Relaxed structures from a DFT study of an adlayer of HCOO on Pt(111)

They can include metastable forms and reference structures, such as a clean host or a free molecule. Learned potentials proposed many of the starting structures, and made any amorphous part.

A slab (C6H6O12Pt76), relaxed in rev-vdW-DF2 with the first 38 atoms held:
100
Lattice="12.1874 0 0 -6.0937 10.5546 0 0 0 25" pbc="T T F"
Pt 0 0 6
Pt 4.811 0.555 6
Pt 9.622 1.111 6
Pt 2.245 1.667 6
Pt 7.056 2.222 6
Pt -0.321 2.777 6
Pt 4.49 3.333 6
Pt 9.301 3.889 6
Pt 1.924 4.444 6
Pt 6.735 5 6
Pt -0.641 5.555 6
Pt 4.169 6.111 6
Pt -3.207 6.666 6
Pt 1.604 7.222 6
Pt 6.414 7.777 6
Pt -0.962 8.333 6
Pt 3.849 8.888 6
Pt -3.528 9.444 6
Pt 1.283 9.999 6
Pt 3.207 0.37 8.283
Pt 8.018 0.926 8.283
Pt 0.641 1.481 8.283
Pt 5.452 2.037 8.283
Pt 10.263 2.592 8.283
Pt 2.886 3.148 8.283
Pt 7.697 3.703 8.283
Pt 0.321 4.259 8.283
Pt 5.132 4.814 8.283
Pt -2.245 5.37 8.283
Pt 2.566 5.925 8.283
Pt 7.377 6.481 8.283
Pt 0 7.036 8.283
Pt 4.811 7.592 8.283
Pt -2.566 8.147 8.283
Pt 2.245 8.703 8.283
Pt -5.132 9.258 8.283
Pt -0.321 9.814 8.283
Pt 4.49 10.369 8.283
Pt 6.382 0.731 10.542
Pt 8.691 2.37 10.54
Pt 6.1 3.525 10.524
Pt -1.258 4.066 10.52
Pt 8.315 5.166 10.531
Pt 0.982 5.724 10.52
Pt -1.603 6.851 10.486
Pt 3.218 7.413 10.519
Pt -4.172 7.965 10.522
Pt 0.635 8.527 10.493
Pt 1.595 0.186 10.606
Pt 11.255 1.321 10.573
Pt 3.87 1.882 10.57
Pt 1.325 2.943 10.578
Pt 3.533 4.648 10.61
Pt 5.781 6.308 10.596
Pt 5.46 9.08 10.59
Pt -1.958 9.643 10.569
Pt 2.916 10.179 10.561
Pt 7.101 2.211 12.772
Pt 9.342 3.912 12.794
Pt -0.645 5.613 12.778
Pt -3.141 6.639 12.772
Pt 1.56 7.266 12.766
Pt 6.459 7.769 12.85
Pt -0.929 8.316 12.803
Pt 1.272 10 12.8
Pt 0.006 0.045 12.869
Pt 4.866 0.543 12.873
Pt 9.608 1.151 12.872
Pt 2.297 1.681 12.862
Pt -0.301 2.862 12.856
Pt 4.557 3.371 12.858
Pt 1.931 4.516 12.871
Pt 6.824 4.981 12.866
Pt 4.162 6.161 12.858
Pt 3.802 8.902 12.854
Pt -3.478 9.387 12.862
O 11.93 0.148 14.963
O 4.63 0.599 14.971
O 9.826 1.067 14.969
O 2.539 1.549 14.955
O -0.137 3.091 14.979
O 4.786 3.505 14.963
O 1.708 4.452 14.971
O 6.666 4.816 14.974
O 4.062 6.368 14.961
O 6.661 7.841 14.958
O 3.728 8.632 14.976
O -3.654 9.155 14.979
C 10.88 0.612 15.497
C 3.581 1.071 15.493
C 0.786 3.773 15.508
C 5.721 4.165 15.502
C 3.886 7.496 15.503
C -4.592 8.493 15.504
H 10.885 0.621 16.603
H 3.57 1.065 16.6
H 0.781 3.791 16.615
H 5.714 4.166 16.609
H 3.856 7.48 16.61
H -4.591 8.473 16.612

A slab (C6H6O12Pt76), relaxed in rev-vdW-DF2 with the first 38 atoms held:
100
Lattice="12.1874 0 0 -6.0937 10.5546 0 0 0 25" pbc="T T F"
Pt 0 0 6
Pt 4.811 0.555 6
Pt 9.622 1.111 6
Pt 2.245 1.667 6
Pt 7.056 2.222 6
Pt -0.321 2.777 6
Pt 4.49 3.333 6
Pt 9.301 3.889 6
Pt 1.924 4.444 6
Pt 6.735 5 6
Pt -0.641 5.555 6
Pt 4.169 6.111 6
Pt -3.207 6.666 6
Pt 1.604 7.222 6
Pt 6.414 7.777 6
Pt -0.962 8.333 6
Pt 3.849 8.888 6
Pt -3.528 9.444 6
Pt 1.283 9.999 6
Pt 3.207 0.37 8.283
Pt 8.018 0.926 8.283
Pt 0.641 1.481 8.283
Pt 5.452 2.037 8.283
Pt 10.263 2.592 8.283
Pt 2.886 3.148 8.283
Pt 7.697 3.703 8.283
Pt 0.321 4.259 8.283
Pt 5.132 4.814 8.283
Pt -2.245 5.37 8.283
Pt 2.566 5.925 8.283
Pt 7.377 6.481 8.283
Pt 0 7.036 8.283
Pt 4.811 7.592 8.283
Pt -2.566 8.147 8.283
Pt 2.245 8.703 8.283
Pt -5.132 9.258 8.283
Pt -0.321 9.814 8.283
Pt 4.49 10.369 8.283
Pt 1.616 0.198 10.515
Pt 6.424 0.771 10.523
Pt 11.218 1.305 10.544
Pt 8.348 5.164 10.549
Pt -1.581 6.831 10.514
Pt -4.19 7.958 10.509
Pt 0.64 8.521 10.495
Pt -1.921 9.62 10.496
Pt 2.896 10.189 10.531
Pt 3.843 1.861 10.573
Pt 1.304 2.976 10.574
Pt 6.118 3.539 10.579
Pt -1.264 4.046 10.582
Pt 3.549 4.614 10.564
Pt 0.956 5.721 10.565
Pt 5.754 6.287 10.575
Pt 3.216 7.413 10.555
Pt 5.45 9.043 10.566
Pt 8.668 2.409 10.658
Pt -3.167 6.718 12.744
Pt -6.062 10.535 12.746
Pt 4.822 0.494 12.787
Pt 1.571 7.275 12.775
Pt -0.957 8.356 12.809
Pt -3.486 9.432 12.792
Pt 1.25 9.979 12.78
Pt 9.621 1.097 12.891
Pt 2.28 1.613 12.868
Pt 7.054 2.183 12.899
Pt -0.29 2.749 12.857
Pt 4.511 3.292 12.863
Pt 9.319 3.909 12.894
Pt 1.928 4.479 12.854
Pt 6.767 5.031 12.86
Pt -0.641 5.605 12.872
Pt 4.155 6.134 12.851
Pt 6.462 7.814 12.864
Pt 3.833 8.902 12.864
O 9.674 0.84 14.986
O 2.028 1.616 14.975
O 6.803 2.197 14.99
O -0.055 2.577 14.964
O 4.717 3.149 14.979
O 9.508 4.096 14.978
O 2.084 4.662 14.961
O 6.782 5.319 14.97
O -0.868 5.508 14.984
O 3.903 6.053 14.961
O 6.554 7.602 14.972
O 3.779 9.109 14.98
C 0.986 2.1 15.501
C 5.759 2.676 15.517
C -1.767 4.791 15.511
C 2.992 5.36 15.496
C 6.658 6.46 15.502
C 3.671 10.25 15.515
H 0.977 2.093 16.609
H 5.755 2.669 16.625
H -1.766 4.775 16.618
H 2.98 5.373 16.603
H 6.652 6.46 16.61
H 3.658 10.248 16.623

A slab (C6H6O12Pt76), relaxed in rev-vdW-DF2 with the first 38 atoms held:
100
Lattice="12.1874 0 0 -6.0937 10.5546 0 0 0 25" pbc="T T F"
Pt 0 0 6
Pt 4.811 0.555 6
Pt 9.622 1.111 6
Pt 2.245 1.667 6
Pt 7.056 2.222 6
Pt -0.321 2.777 6
Pt 4.49 3.333 6
Pt 9.301 3.889 6
Pt 1.924 4.444 6
Pt 6.735 5 6
Pt -0.641 5.555 6
Pt 4.169 6.111 6
Pt -3.207 6.666 6
Pt 1.604 7.222 6
Pt 6.414 7.777 6
Pt -0.962 8.333 6
Pt 3.849 8.888 6
Pt -3.528 9.444 6
Pt 1.283 9.999 6
Pt 3.207 0.37 8.283
Pt 8.018 0.926 8.283
Pt 0.641 1.481 8.283
Pt 5.452 2.037 8.283
Pt 10.263 2.592 8.283
Pt 2.886 3.148 8.283
Pt 7.697 3.703 8.283
Pt 0.321 4.259 8.283
Pt 5.132 4.814 8.283
Pt -2.245 5.37 8.283
Pt 2.566 5.925 8.283
Pt 7.377 6.481 8.283
Pt 0 7.036 8.283
Pt 4.811 7.592 8.283
Pt -2.566 8.147 8.283
Pt 2.245 8.703 8.283
Pt -5.132 9.258 8.283
Pt -0.321 9.814 8.283
Pt 4.49 10.369 8.283
Pt 6.435 0.751 10.53
Pt 11.231 1.302 10.489
Pt 3.851 1.857 10.537
Pt 8.652 2.408 10.522
Pt -1.609 6.844 10.528
Pt 0.673 8.487 10.532
Pt 5.473 9.065 10.521
Pt -1.944 9.623 10.529
Pt 2.894 10.167 10.502
Pt 1.625 0.211 10.562
Pt 1.3 2.988 10.574
Pt 6.079 3.517 10.599
Pt -1.317 4.077 10.566
Pt 3.536 4.631 10.588
Pt 8.317 5.174 10.599
Pt 0.933 5.728 10.562
Pt 5.788 6.315 10.562
Pt 3.219 7.37 10.577
Pt -4.149 7.945 10.562
Pt 12.15 0.042 12.782
Pt 4.855 0.514 12.773
Pt 9.64 1.068 12.779
Pt -0.345 2.743 12.8
Pt -0.672 5.547 12.85
Pt -3.188 6.681 12.845
Pt -0.926 8.36 12.767
Pt 3.854 8.938 12.802
Pt 1.307 9.979 12.808
Pt 2.22 1.662 12.867
Pt 7.07 2.146 12.867
Pt 4.485 3.283 12.86
Pt 9.292 3.813 12.866
Pt 1.884 4.463 12.866
Pt 6.735 5.008 12.858
Pt 4.195 6.158 12.859
Pt 1.616 7.258 12.873
Pt 6.425 7.869 12.854
Pt -3.49 9.479 12.859
O 2.409 1.777 14.969
O 7.281 2.208 14.977
O 4.311 3.058 14.966
O 9.123 3.575 14.986
O 1.86 4.744 14.967
O 6.531 5.109 14.953
O -0.91 5.628 14.966
O 4.452 6.068 14.96
O -2.988 6.583 14.956
O 1.645 7.03 14.974
O 6.589 8.11 14.974
O -3.703 9.402 14.964
C 3.359 2.417 15.5
C 8.203 2.886 15.513
C 5.495 5.593 15.491
C 1.754 5.887 15.5
C -1.957 6.092 15.498
C -4.652 8.765 15.5
H 3.365 2.408 16.607
H 8.21 2.864 16.621
H 5.504 5.602 16.597
H 1.759 5.885 16.607
H -1.972 6.072 16.605
H -4.663 8.794 16.608

A slab (C6H6O12Pt76), relaxed in rev-vdW-DF2 with the first 38 atoms held:
100
Lattice="12.1874 0 0 -6.0937 10.5546 0 0 0 25" pbc="T T F"
Pt 0 0 6
Pt 4.811 0.555 6
Pt 9.622 1.111 6
Pt 2.245 1.667 6
Pt 7.056 2.222 6
Pt -0.321 2.777 6
Pt 4.49 3.333 6
Pt 9.301 3.889 6
Pt 1.924 4.444 6
Pt 6.735 5 6
Pt -0.641 5.555 6
Pt 4.169 6.111 6
Pt -3.207 6.666 6
Pt 1.604 7.222 6
Pt 6.414 7.777 6
Pt -0.962 8.333 6
Pt 3.849 8.888 6
Pt -3.528 9.444 6
Pt 1.283 9.999 6
Pt 3.207 0.37 8.283
Pt 8.018 0.926 8.283
Pt 0.641 1.481 8.283
Pt 5.452 2.037 8.283
Pt 10.263 2.592 8.283
Pt 2.886 3.148 8.283
Pt 7.697 3.703 8.283
Pt 0.321 4.259 8.283
Pt 5.132 4.814 8.283
Pt -2.245 5.37 8.283
Pt 2.566 5.925 8.283
Pt 7.377 6.481 8.283
Pt 0 7.036 8.283
Pt 4.811 7.592 8.283
Pt -2.566 8.147 8.283
Pt 2.245 8.703 8.283
Pt -5.132 9.258 8.283
Pt -0.321 9.814 8.283
Pt 4.49 10.369 8.283
Pt 8.657 2.397 10.524
Pt -1.258 4.054 10.509
Pt 8.346 5.186 10.487
Pt 0.984 5.74 10.549
Pt 5.743 6.283 10.519
Pt -1.597 6.869 10.515
Pt -4.165 7.955 10.493
Pt 0.652 8.511 10.526
Pt 5.451 9.072 10.535
Pt 1.587 0.183 10.56
Pt 6.393 0.759 10.569
Pt 11.226 1.304 10.631
Pt 3.852 1.866 10.57
Pt 1.3 2.932 10.577
Pt 6.094 3.503 10.566
Pt 3.503 4.626 10.575
Pt 3.206 7.409 10.641
Pt -1.895 9.63 10.558
Pt 2.913 10.185 10.55
Pt -0.683 5.565 12.748
Pt 1.289 10.007 12.75
Pt 9.303 3.943 12.767
Pt 6.796 5.04 12.774
Pt -3.205 6.658 12.811
Pt 6.471 7.752 12.77
Pt -3.526 9.381 12.776
Pt 4.825 0.537 12.868
Pt 9.609 1.145 12.87
Pt 2.257 1.623 12.861
Pt 7.075 2.264 12.866
Pt -0.348 2.796 12.877
Pt 4.524 3.369 12.857
Pt 1.897 4.458 12.855
Pt 4.219 6.128 12.886
Pt 1.597 7.243 12.883
Pt -0.976 8.316 12.863
Pt 3.867 8.89 12.886
Pt -6.066 10.513 12.88
O 4.595 0.577 14.964
O 9.361 1.257 14.987
O 2.475 1.453 14.964
O 7.274 2.203 14.979
O -0.211 2.992 14.974
O 4.544 3.618 14.97
O 1.649 4.333 14.968
O 4.325 5.901 14.98
O 1.356 7.342 14.98
O -0.774 8.195 14.987
O 4.083 8.998 14.978
O 5.966 10.312 14.983
C 3.536 1.014 15.497
C 8.319 1.739 15.516
C 0.727 3.655 15.503
C 4.432 4.757 15.507
C 0.295 7.775 15.514
C 5.025 9.652 15.511
H 3.533 1.002 16.604
H 8.322 1.757 16.625
H 0.73 3.648 16.611
H 4.439 4.757 16.615
H 0.306 7.784 16.622
H 5.03 9.639 16.619

A slab (C8H8O16Pt76), relaxed in rev-vdW-DF2 with the first 38 atoms held:
108
Lattice="12.1874 0 0 -6.0937 10.5546 0 0 0 25" pbc="T T F"
Pt 0 0 6
Pt 4.811 0.555 6
Pt 9.622 1.111 6
Pt 2.245 1.667 6
Pt 7.056 2.222 6
Pt -0.321 2.777 6
Pt 4.49 3.333 6
Pt 9.301 3.889 6
Pt 1.924 4.444 6
Pt 6.735 5 6
Pt -0.641 5.555 6
Pt 4.169 6.111 6
Pt -3.207 6.666 6
Pt 1.604 7.222 6
Pt 6.414 7.777 6
Pt -0.962 8.333 6
Pt 3.849 8.888 6
Pt -3.528 9.444 6
Pt 1.283 9.999 6
Pt 3.207 0.37 8.283
Pt 8.018 0.926 8.283
Pt 0.641 1.481 8.283
Pt 5.452 2.037 8.283
Pt 10.263 2.592 8.283
Pt 2.886 3.148 8.283
Pt 7.697 3.703 8.283
Pt 0.321 4.259 8.283
Pt 5.132 4.814 8.283
Pt -2.245 5.37 8.283
Pt 2.566 5.925 8.283
Pt 7.377 6.481 8.283
Pt 0 7.036 8.283
Pt 4.811 7.592 8.283
Pt -2.566 8.147 8.283
Pt 2.245 8.703 8.283
Pt -5.132 9.258 8.283
Pt -0.321 9.814 8.283
Pt 4.49 10.369 8.283
Pt 11.251 1.315 10.547
Pt -1.269 4.059 10.492
Pt 8.308 5.164 10.519
Pt 0.982 5.744 10.529
Pt -1.599 6.866 10.487
Pt -4.179 7.963 10.511
Pt 1.606 0.181 10.58
Pt 6.387 0.736 10.555
Pt 3.866 1.878 10.553
Pt 8.671 2.368 10.559
Pt 1.319 2.948 10.556
Pt 6.114 3.496 10.556
Pt 3.534 4.646 10.596
Pt 5.768 6.302 10.574
Pt 3.183 7.413 10.553
Pt 0.644 8.55 10.553
Pt 5.451 9.076 10.57
Pt -1.935 9.62 10.588
Pt 2.902 10.177 10.58
Pt -0.683 5.565 12.735
Pt 0.019 0.03 12.845
Pt 4.794 0.557 12.845
Pt 9.677 1.157 12.849
Pt 2.268 1.689 12.844
Pt 7.114 2.216 12.848
Pt -0.304 2.854 12.838
Pt 9.337 3.921 12.783
Pt 4.161 6.15 12.848
Pt -3.185 6.622 12.753
Pt 1.54 7.233 12.838
Pt 6.451 7.753 12.837
Pt 3.842 8.899 12.845
Pt -3.539 9.398 12.848
Pt 1.275 10.019 12.844
Pt 4.526 3.377 12.852
Pt 1.92 4.484 12.854
Pt 6.794 4.984 12.856
Pt -1.004 8.308 12.85
O 4.557 0.618 14.947
O 2.471 1.561 14.946
O 4.081 6.379 14.943
O 3.839 8.655 14.948
O 1.264 10.24 14.948
O 12.017 0.138 14.95
O 9.931 1.081 14.957
O 7.172 1.968 14.96
O -0.158 3.105 14.976
O 4.725 3.543 14.951
O 1.731 4.401 14.95
O 6.609 4.854 14.957
O 1.258 7.274 14.961
O 6.677 7.811 14.954
O -0.868 8.127 14.959
O -3.672 9.171 14.959
C 10.978 0.617 15.487
C 7.269 0.825 15.487
C 3.512 1.085 15.481
C 0.794 3.754 15.495
C 5.665 4.202 15.485
C 3.949 7.514 15.48
C 0.196 7.705 15.493
C -4.585 8.481 15.492
H 10.988 0.631 16.595
H 7.28 0.819 16.594
H 3.506 1.073 16.588
H 0.804 3.77 16.604
H 5.656 4.209 16.592
H 3.925 7.507 16.587
H 0.19 7.699 16.601
H -4.564 8.451 16.599

A slab (C8H8O16Pt76), relaxed in rev-vdW-DF2 with the first 38 atoms held:
108
Lattice="12.1874 0 0 -6.0937 10.5546 0 0 0 25" pbc="T T F"
Pt 0 0 6
Pt 4.811 0.555 6
Pt 9.622 1.111 6
Pt 2.245 1.667 6
Pt 7.056 2.222 6
Pt -0.321 2.777 6
Pt 4.49 3.333 6
Pt 9.301 3.889 6
Pt 1.924 4.444 6
Pt 6.735 5 6
Pt -0.641 5.555 6
Pt 4.169 6.111 6
Pt -3.207 6.666 6
Pt 1.604 7.222 6
Pt 6.414 7.777 6
Pt -0.962 8.333 6
Pt 3.849 8.888 6
Pt -3.528 9.444 6
Pt 1.283 9.999 6
Pt 3.207 0.37 8.283
Pt 8.018 0.926 8.283
Pt 0.641 1.481 8.283
Pt 5.452 2.037 8.283
Pt 10.263 2.592 8.283
Pt 2.886 3.148 8.283
Pt 7.697 3.703 8.283
Pt 0.321 4.259 8.283
Pt 5.132 4.814 8.283
Pt -2.245 5.37 8.283
Pt 2.566 5.925 8.283
Pt 7.377 6.481 8.283
Pt 0 7.036 8.283
Pt 4.811 7.592 8.283
Pt -2.566 8.147 8.283
Pt 2.245 8.703 8.283
Pt -5.132 9.258 8.283
Pt -0.321 9.814 8.283
Pt 4.49 10.369 8.283
Pt 6.426 0.75 10.543
Pt 11.244 1.302 10.5
Pt 8.65 2.417 10.503
Pt 0.937 5.73 10.549
Pt 5.792 6.334 10.546
Pt -1.605 6.829 10.5
Pt 0.679 8.497 10.533
Pt 5.489 9.099 10.542
Pt -1.942 9.64 10.538
Pt 2.866 10.166 10.518
Pt 1.617 0.215 10.593
Pt 3.872 1.839 10.56
Pt 1.302 2.984 10.589
Pt 6.08 3.53 10.58
Pt -1.29 4.051 10.587
Pt 3.537 4.628 10.57
Pt 8.325 5.179 10.58
Pt 3.225 7.374 10.563
Pt -4.138 7.952 10.553
Pt 9.624 1.093 12.726
Pt -0.935 8.316 12.716
Pt 4.86 0.511 12.841
Pt 7.079 2.208 12.831
Pt 9.287 3.851 12.846
Pt 6.743 5.036 12.846
Pt -0.651 5.571 12.839
Pt 4.216 6.178 12.849
Pt -3.18 6.687 12.834
Pt 6.441 7.861 12.846
Pt 3.874 8.93 12.783
Pt 1.33 9.975 12.845
Pt -0.025 0.058 12.851
Pt 2.272 1.69 12.858
Pt -0.335 2.792 12.859
Pt 4.505 3.331 12.85
Pt 1.928 4.488 12.854
Pt 1.636 7.242 12.855
Pt -3.49 9.468 12.856
O 6.536 5.136 14.948
O 5.071 0.277 14.954
O 12.008 0.307 14.981
O 2.481 1.8 14.956
O 7.272 2.3 14.953
O -0.348 2.592 14.957
O 4.338 3.141 14.954
O 9.116 3.653 14.965
O 1.883 4.747 14.955
O -0.883 5.662 14.953
O 4.459 6.098 14.956
O -2.974 6.583 14.951
O 1.656 7.031 14.957
O 6.632 8.045 14.956
O -3.68 9.365 14.952
O 1.1 9.964 14.954
C -0.265 1.456 15.502
C 3.416 2.462 15.489
C 8.187 2.982 15.494
C 5.502 5.622 15.486
C 1.768 5.889 15.486
C -1.935 6.106 15.487
C -4.623 8.714 15.485
C 0.034 10.385 15.484
H -0.278 1.47 16.61
H 3.427 2.443 16.596
H 8.179 2.983 16.602
H 5.511 5.633 16.593
H 1.765 5.888 16.593
H -1.947 6.082 16.595
H -4.633 8.735 16.592
H 0.02 10.347 16.591

A slab (C8H8O16Pt76), relaxed in rev-vdW-DF2 with the first 38 atoms held:
108
Lattice="12.1874 0 0 -6.0937 10.5546 0 0 0 25" pbc="T T F"
Pt 0 0 6
Pt 4.811 0.555 6
Pt 9.622 1.111 6
Pt 2.245 1.667 6
Pt 7.056 2.222 6
Pt -0.321 2.777 6
Pt 4.49 3.333 6
Pt 9.301 3.889 6
Pt 1.924 4.444 6
Pt 6.735 5 6
Pt -0.641 5.555 6
Pt 4.169 6.111 6
Pt -3.207 6.666 6
Pt 1.604 7.222 6
Pt 6.414 7.777 6
Pt -0.962 8.333 6
Pt 3.849 8.888 6
Pt -3.528 9.444 6
Pt 1.283 9.999 6
Pt 3.207 0.37 8.283
Pt 8.018 0.926 8.283
Pt 0.641 1.481 8.283
Pt 5.452 2.037 8.283
Pt 10.263 2.592 8.283
Pt 2.886 3.148 8.283
Pt 7.697 3.703 8.283
Pt 0.321 4.259 8.283
Pt 5.132 4.814 8.283
Pt -2.245 5.37 8.283
Pt 2.566 5.925 8.283
Pt 7.377 6.481 8.283
Pt 0 7.036 8.283
Pt 4.811 7.592 8.283
Pt -2.566 8.147 8.283
Pt 2.245 8.703 8.283
Pt -5.132 9.258 8.283
Pt -0.321 9.814 8.283
Pt 4.49 10.369 8.283
Pt 1.636 0.216 10.534
Pt 6.431 0.751 10.547
Pt 11.215 1.299 10.496
Pt 0.94 5.73 10.542
Pt -1.611 6.835 10.501
Pt -4.148 7.953 10.541
Pt 0.678 8.497 10.532
Pt 5.453 9.067 10.528
Pt -1.934 9.64 10.533
Pt 3.882 1.843 10.569
Pt 8.669 2.384 10.551
Pt 1.316 2.982 10.552
Pt 6.084 3.522 10.586
Pt -1.314 4.075 10.556
Pt 3.54 4.638 10.57
Pt 8.314 5.172 10.583
Pt 5.788 6.32 10.556
Pt 3.228 7.397 10.603
Pt 2.872 10.169 10.558
Pt 0.029 0.048 12.734
Pt -0.956 8.316 12.713
Pt 4.837 0.53 12.841
Pt 9.678 1.09 12.841
Pt 7.071 2.216 12.844
Pt -0.31 2.766 12.78
Pt -0.673 5.541 12.836
Pt -3.184 6.684 12.83
Pt 6.453 7.848 12.835
Pt -3.501 9.477 12.838
Pt 1.29 9.968 12.837
Pt 2.229 1.691 12.859
Pt 4.479 3.32 12.862
Pt 9.311 3.847 12.852
Pt 1.891 4.466 12.853
Pt 6.743 5.027 12.854
Pt 4.197 6.133 12.856
Pt 1.598 7.217 12.854
Pt 3.884 8.902 12.854
O 1.617 7.017 14.949
O 3.894 9.094 14.949
O -3.697 9.416 14.943
O 1.031 9.96 14.949
O 5.018 0.302 14.95
O 9.815 0.824 14.98
O 2.391 1.813 14.959
O 7.257 2.334 14.952
O 4.274 3.126 14.964
O 9.114 3.676 14.963
O 1.843 4.734 14.962
O 6.53 5.147 14.955
O -0.904 5.638 14.962
O 4.437 6.072 14.952
O -2.972 6.615 14.952
O 6.626 8.085 14.957
C 3.332 2.466 15.492
C 8.185 3.002 15.491
C 5.486 5.619 15.487
C 1.732 5.879 15.486
C -1.945 6.116 15.492
C -4.628 8.754 15.482
C 3.801 10.228 15.497
C -0.027 10.398 15.483
H 3.332 2.457 16.599
H 8.184 2.994 16.598
H 5.492 5.64 16.594
H 1.736 5.888 16.594
H -1.958 6.102 16.6
H -4.632 8.776 16.59
H 3.803 10.206 16.605
H -0.042 10.364 16.591

A slab (C8H8O16Pt76), relaxed in rev-vdW-DF2 with the first 38 atoms held:
108
Lattice="12.1874 0 0 -6.0937 10.5546 0 0 0 25" pbc="T T F"
Pt 0 0 6
Pt 4.811 0.555 6
Pt 9.622 1.111 6
Pt 2.245 1.667 6
Pt 7.056 2.222 6
Pt -0.321 2.777 6
Pt 4.49 3.333 6
Pt 9.301 3.889 6
Pt 1.924 4.444 6
Pt 6.735 5 6
Pt -0.641 5.555 6
Pt 4.169 6.111 6
Pt -3.207 6.666 6
Pt 1.604 7.222 6
Pt 6.414 7.777 6
Pt -0.962 8.333 6
Pt 3.849 8.888 6
Pt -3.528 9.444 6
Pt 1.283 9.999 6
Pt 3.207 0.37 8.283
Pt 8.018 0.926 8.283
Pt 0.641 1.481 8.283
Pt 5.452 2.037 8.283
Pt 10.263 2.592 8.283
Pt 2.886 3.148 8.283
Pt 7.697 3.703 8.283
Pt 0.321 4.259 8.283
Pt 5.132 4.814 8.283
Pt -2.245 5.37 8.283
Pt 2.566 5.925 8.283
Pt 7.377 6.481 8.283
Pt 0 7.036 8.283
Pt 4.811 7.592 8.283
Pt -2.566 8.147 8.283
Pt 2.245 8.703 8.283
Pt -5.132 9.258 8.283
Pt -0.321 9.814 8.283
Pt 4.49 10.369 8.283
Pt 3.848 1.824 10.536
Pt 1.257 2.96 10.546
Pt 6.112 3.506 10.506
Pt -1.274 4.103 10.546
Pt 3.523 4.645 10.535
Pt 5.782 6.256 10.529
Pt 3.189 7.399 10.549
Pt -4.16 7.971 10.492
Pt 5.448 9.079 10.525
Pt 1.598 0.211 10.559
Pt 6.425 0.75 10.578
Pt 11.215 1.287 10.596
Pt 8.675 2.395 10.574
Pt 8.355 5.16 10.556
Pt 0.976 5.724 10.56
Pt -1.573 6.877 10.558
Pt 0.646 8.541 10.578
Pt -1.947 9.63 10.554
Pt 2.901 10.161 10.557
Pt 4.504 3.334 12.724
Pt 6.435 7.747 12.731
Pt 2.242 1.68 12.837
Pt -0.339 2.791 12.843
Pt 1.95 4.438 12.835
Pt -0.65 5.619 12.848
Pt 4.201 6.084 12.837
Pt -3.228 6.691 12.782
Pt 1.597 7.225 12.838
Pt 3.883 8.836 12.837
Pt -3.578 9.421 12.84
Pt 4.791 0.585 12.85
Pt 9.611 1.099 12.854
Pt 7.039 2.26 12.851
Pt 9.325 3.939 12.852
Pt 6.753 5.013 12.851
Pt -1.005 8.383 12.856
Pt 1.295 10.012 12.85
Pt 6.083 10.538 12.855
O 4.792 0.373 14.949
O 2.301 1.92 14.95
O -0.553 2.867 14.948
O 4.237 6.278 14.943
O 1.406 7.098 14.947
O -5.943 10.418 14.95
O 9.443 0.911 14.954
O 6.913 2.518 14.969
O 9.558 3.831 14.963
O 2.085 4.198 14.952
O 6.742 4.805 14.965
O -0.464 5.778 14.961
O -1.07 8.647 14.961
O 3.995 8.556 14.957
O -3.882 9.419 14.978
O 1.502 10.117 14.952
C 8.526 0.229 15.488
C 2.198 3.058 15.485
C -1.589 3.346 15.489
C 6.826 3.664 15.499
C 0.472 6.443 15.488
C 4.111 7.413 15.482
C -1.192 9.79 15.486
C -4.917 9.923 15.497
H 8.537 0.211 16.595
H 2.223 3.058 16.594
H -1.584 3.337 16.596
H 6.813 3.666 16.607
H 0.472 6.455 16.595
H 4.117 7.404 16.591
H -1.205 9.795 16.594
H -4.939 9.923 16.605
